Relaxed surfaces of FeGaLi2O4 (Pc)

Miller indices refer to the conventional cell with roughly a = 5.0 Å, b = 6.4 Å, c = 5.5 Å, beta = 90.1°. A slab's termination, or an adsorbate's site, needn't be the most stable one. Unless it was free, the lattice is the bulk crystal's, which may come from another functional.

A (010) slab with O added as an adsorbate (4 Fe, 4 Ga, 8 Li and 17 O atoms, net moment 4 μB), relaxed in RPBE with the first 20 atoms held:
33
Lattice="5.1866 0 0 0.0199 5.5315 0 0 0 25.7625" pbc="T T F"
O 0.637 3.287 5.864
Li 2.523 3.302 6.065
Fe 5.164 4.908 6.063
O 3.31 5.096 6.07
O 0.706 0.417 7.464
Li 0.023 2.291 7.476
Ga 2.593 0.462 7.569
O 3.166 2.254 7.637
O 3.17 5.025 9.108
O 0.709 3.172 9.246
Ga 2.6 3.224 9.172
Li 0.03 5.082 9.201
O 3.279 2.397 10.722
Li 2.638 0.475 10.824
Fe 0.017 2.333 10.819
O 0.549 0.539 10.922
O 0.559 3.304 12.341
Li 2.648 3.24 12.439
Fe 0.027 5.099 12.444
O 3.289 5.162 12.541
O 0.704 0.398 14.018
Ga 2.588 0.472 14.086
O 3.174 2.268 14.137
Li 5.189 2.287 14.115
Ga 2.597 3.27 15.625
O 3.183 5.047 15.624
O 0.662 3.176 15.789
Li 5.184 5.087 15.773
Li 2.63 0.439 17.319
O 0.526 0.649 17.294
O 2.582 2.364 17.27
Fe 0.772 2.297 17.413
O 0.199 3.113 18.64

A (010) slab with O added as an adsorbate (4 Fe, 4 Ga, 8 Li and 17 O atoms, net moment 2 μB), relaxed in RPBE with the first 20 atoms held:
33
Lattice="5.1866 0 0 0.0199 5.5315 0 0 0 25.7625" pbc="T T F"
O 0.637 3.287 5.864
Li 2.523 3.302 6.065
Fe 5.164 4.908 6.063
O 3.31 5.096 6.07
O 0.706 0.417 7.464
Li 0.023 2.291 7.476
Ga 2.593 0.462 7.569
O 3.166 2.254 7.637
O 3.17 5.025 9.108
O 0.709 3.172 9.246
Ga 2.6 3.224 9.172
Li 0.03 5.082 9.201
O 3.279 2.397 10.722
Li 2.638 0.475 10.824
Fe 0.017 2.333 10.819
O 0.549 0.539 10.922
O 0.559 3.304 12.341
Li 2.648 3.24 12.439
Fe 0.027 5.099 12.444
O 3.289 5.162 12.541
O 0.706 0.401 14.024
Ga 2.597 0.465 14.095
Li 0.02 2.287 14.124
O 3.165 2.263 14.144
Li 0.058 5.013 15.624
O 3.192 5.029 15.612
Ga 2.637 3.22 15.697
O 0.768 3.135 15.8
O 3.5 2.362 17.141
Li 3.496 0.457 17.451
Fe 5.104 3.143 17.533
O 5.065 4.799 17.722
O 0.443 2.209 18.734

A (010) slab with O added as an adsorbate (4 Fe, 4 Ga, 8 Li and 17 O atoms, net moment 2 μB), relaxed in RPBE with the first 20 atoms held:
33
Lattice="5.1866 0 0 0.0199 5.5315 0 0 0 25.7625" pbc="T T F"
O 0.637 3.287 5.864
Li 2.523 3.302 6.065
Fe 5.164 4.908 6.063
O 3.31 5.096 6.07
O 0.706 0.417 7.464
Li 0.023 2.291 7.476
Ga 2.593 0.462 7.569
O 3.166 2.254 7.637
O 3.17 5.025 9.108
O 0.709 3.172 9.246
Ga 2.6 3.224 9.172
Li 0.03 5.082 9.201
O 3.279 2.397 10.722
Li 2.638 0.475 10.824
Fe 0.017 2.333 10.819
O 0.549 0.539 10.922
O 0.559 3.304 12.341
Li 2.648 3.24 12.439
Fe 0.027 5.099 12.444
O 3.289 5.162 12.541
O 0.705 0.408 14.012
Ga 2.594 0.463 14.092
Li 0.026 2.311 14.09
O 3.16 2.265 14.137
O 3.181 5.029 15.637
Ga 2.621 3.234 15.679
Li 0.02 5.112 15.737
O 0.74 3.215 15.786
O 3.411 2.267 17.103
Li 2.549 0.54 17.251
O 0.59 0.763 17.254
Fe 0.016 2.34 17.341
O 0.543 3.289 18.521

A (010) slab with CO added as an adsorbate (1 C, 4 Fe, 4 Ga, 8 Li and 17 O atoms, net moment 4 μB), relaxed in RPBE with the first 20 atoms held:
34
Lattice="5.1866 0 0 0.0199 5.5315 0 0 0 25.7625" pbc="T T F"
O 0.637 3.287 5.864
Li 2.523 3.302 6.065
Fe 5.164 4.908 6.063
O 3.31 5.096 6.07
O 0.706 0.417 7.464
Li 0.023 2.291 7.476
Ga 2.593 0.462 7.569
O 3.166 2.254 7.637
O 3.17 5.025 9.108
O 0.709 3.172 9.246
Ga 2.6 3.224 9.172
Li 0.03 5.082 9.201
O 3.279 2.397 10.722
Li 2.638 0.475 10.824
Fe 0.017 2.333 10.819
O 0.549 0.539 10.922
O 0.559 3.304 12.341
Li 2.648 3.24 12.439
Fe 0.027 5.099 12.444
O 3.289 5.162 12.541
O 0.708 0.393 14.019
Ga 2.597 0.466 14.092
Li 0.02 2.3 14.078
O 3.148 2.273 14.143
O 3.21 5.035 15.623
Ga 2.655 3.236 15.712
Li 0.064 5.047 15.749
O 0.735 3.157 15.824
Li 2.691 0.571 17.245
Fe 0.121 2.131 17.246
O 3.477 2.382 17.154
O 0.776 0.561 17.316
C 0.664 2.872 18.707
O 1.007 3.359 19.707

A (010) slab with CO added as an adsorbate (1 C, 4 Fe, 4 Ga, 8 Li and 17 O atoms, net moment 1.9 μB), relaxed in RPBE with the first 20 atoms held:
34
Lattice="5.1866 0 0 0.0199 5.5315 0 0 0 25.7625" pbc="T T F"
O 0.637 3.287 5.864
Li 2.523 3.302 6.065
Fe 5.164 4.908 6.063
O 3.31 5.096 6.07
O 0.706 0.417 7.464
Li 0.023 2.291 7.476
Ga 2.593 0.462 7.569
O 3.166 2.254 7.637
O 3.17 5.025 9.108
O 0.709 3.172 9.246
Ga 2.6 3.224 9.172
Li 0.03 5.082 9.201
O 3.279 2.397 10.722
Li 2.638 0.475 10.824
Fe 0.017 2.333 10.819
O 0.549 0.539 10.922
O 0.559 3.304 12.341
Li 2.648 3.24 12.439
Fe 0.027 5.099 12.444
O 3.289 5.162 12.541
O 0.698 0.427 14.016
Ga 2.579 0.45 14.089
O 3.18 2.244 14.133
Li 0.008 2.326 14.099
Ga 2.534 3.268 15.534
O 3.167 5.024 15.635
O 0.679 3.263 15.753
Li 5.197 5.14 15.802
O 3.188 2.399 17.256
Fe 0.422 2.267 17.425
Li 2.461 0.131 17.483
O 0.589 0.562 17.457
C 2.16 2.89 18.025
O 2.297 3.824 18.811

A (010) slab with CO added as an adsorbate (1 C, 4 Fe, 4 Ga, 8 Li and 17 O atoms, net moment 1.9 μB), relaxed in RPBE with the first 20 atoms held:
34
Lattice="5.1866 0 0 0.0199 5.5315 0 0 0 25.7625" pbc="T T F"
O 0.637 3.287 5.864
Li 2.523 3.302 6.065
Fe 5.164 4.908 6.063
O 3.31 5.096 6.07
O 0.706 0.417 7.464
Li 0.023 2.291 7.476
Ga 2.593 0.462 7.569
O 3.166 2.254 7.637
O 3.17 5.025 9.108
O 0.709 3.172 9.246
Ga 2.6 3.224 9.172
Li 0.03 5.082 9.201
O 3.279 2.397 10.722
Li 2.638 0.475 10.824
Fe 0.017 2.333 10.819
O 0.549 0.539 10.922
O 0.559 3.304 12.341
Li 2.648 3.24 12.439
Fe 0.027 5.099 12.444
O 3.289 5.162 12.541
O 0.696 0.418 14.026
Ga 2.577 0.45 14.086
O 3.166 2.247 14.125
Li 5.182 2.318 14.11
Ga 2.516 3.268 15.533
O 3.179 5.002 15.612
O 0.678 3.252 15.788
Li 5.201 5.119 15.856
O 2.932 2.216 17.197
Fe 0.535 2.206 17.412
Li 2.623 0.134 17.481
O 0.64 0.506 17.525
C 3.957 2.857 17.832
O 3.787 3.909 18.451

A (010) slab with CO added as an adsorbate (1 C, 4 Fe, 4 Ga, 8 Li and 17 O atoms, net moment 1.9 μB), relaxed in RPBE with the first 20 atoms held:
34
Lattice="5.1866 0 0 0.0199 5.5315 0 0 0 25.7625" pbc="T T F"
O 0.637 3.287 5.864
Li 2.523 3.302 6.065
Fe 5.164 4.908 6.063
O 3.31 5.096 6.07
O 0.706 0.417 7.464
Li 0.023 2.291 7.476
Ga 2.593 0.462 7.569
O 3.166 2.254 7.637
O 3.17 5.025 9.108
O 0.709 3.172 9.246
Ga 2.6 3.224 9.172
Li 0.03 5.082 9.201
O 3.279 2.397 10.722
Li 2.638 0.475 10.824
Fe 0.017 2.333 10.819
O 0.549 0.539 10.922
O 0.559 3.304 12.341
Li 2.648 3.24 12.439
Fe 0.027 5.099 12.444
O 3.289 5.162 12.541
O 0.71 0.389 14.036
Ga 2.603 0.472 14.091
Li 0.015 2.28 14.134
O 3.146 2.274 14.14
Li 5.171 4.926 15.514
O 3.213 5.023 15.614
Ga 2.622 3.213 15.724
O 0.733 3.168 15.87
O 3.361 2.359 17.166
Li 2.982 0.509 17.307
Fe 0.03 2.421 17.44
C 0.843 1.051 18.54
O 1.638 0.113 18.612
O 5.145 1.608 19.255

A (010) slab (4 Fe, 4 Ga, 8 Li and 16 O atoms), relaxed in RPBE with the first 20 atoms held:
32
Lattice="5.1866 0 0 0.0199 5.5315 0 0 0 25.7625" pbc="T T F"
O 0.637 3.287 5.864
Li 2.523 3.302 6.065
Fe 5.164 4.908 6.063
O 3.31 5.096 6.07
O 0.706 0.417 7.464
Li 0.023 2.291 7.476
Ga 2.593 0.462 7.569
O 3.166 2.254 7.637
O 3.17 5.025 9.108
O 0.709 3.172 9.246
Ga 2.6 3.224 9.172
Li 0.03 5.082 9.201
O 3.279 2.397 10.722
Li 2.638 0.475 10.824
Fe 0.017 2.333 10.819
O 0.549 0.539 10.922
O 0.559 3.304 12.341
Li 2.648 3.24 12.439
Fe 0.027 5.099 12.444
O 3.289 5.162 12.541
O 0.701 0.405 14.017
Ga 2.592 0.458 14.091
Li 0.023 2.316 14.061
O 3.162 2.259 14.152
O 3.181 5.02 15.624
Ga 2.611 3.227 15.693
O 0.723 3.181 15.801
Li 0.041 5.055 15.788
Li 2.518 0.536 17.195
Fe 5.162 2.141 17.202
O 3.31 2.328 17.191
O 0.635 0.519 17.401
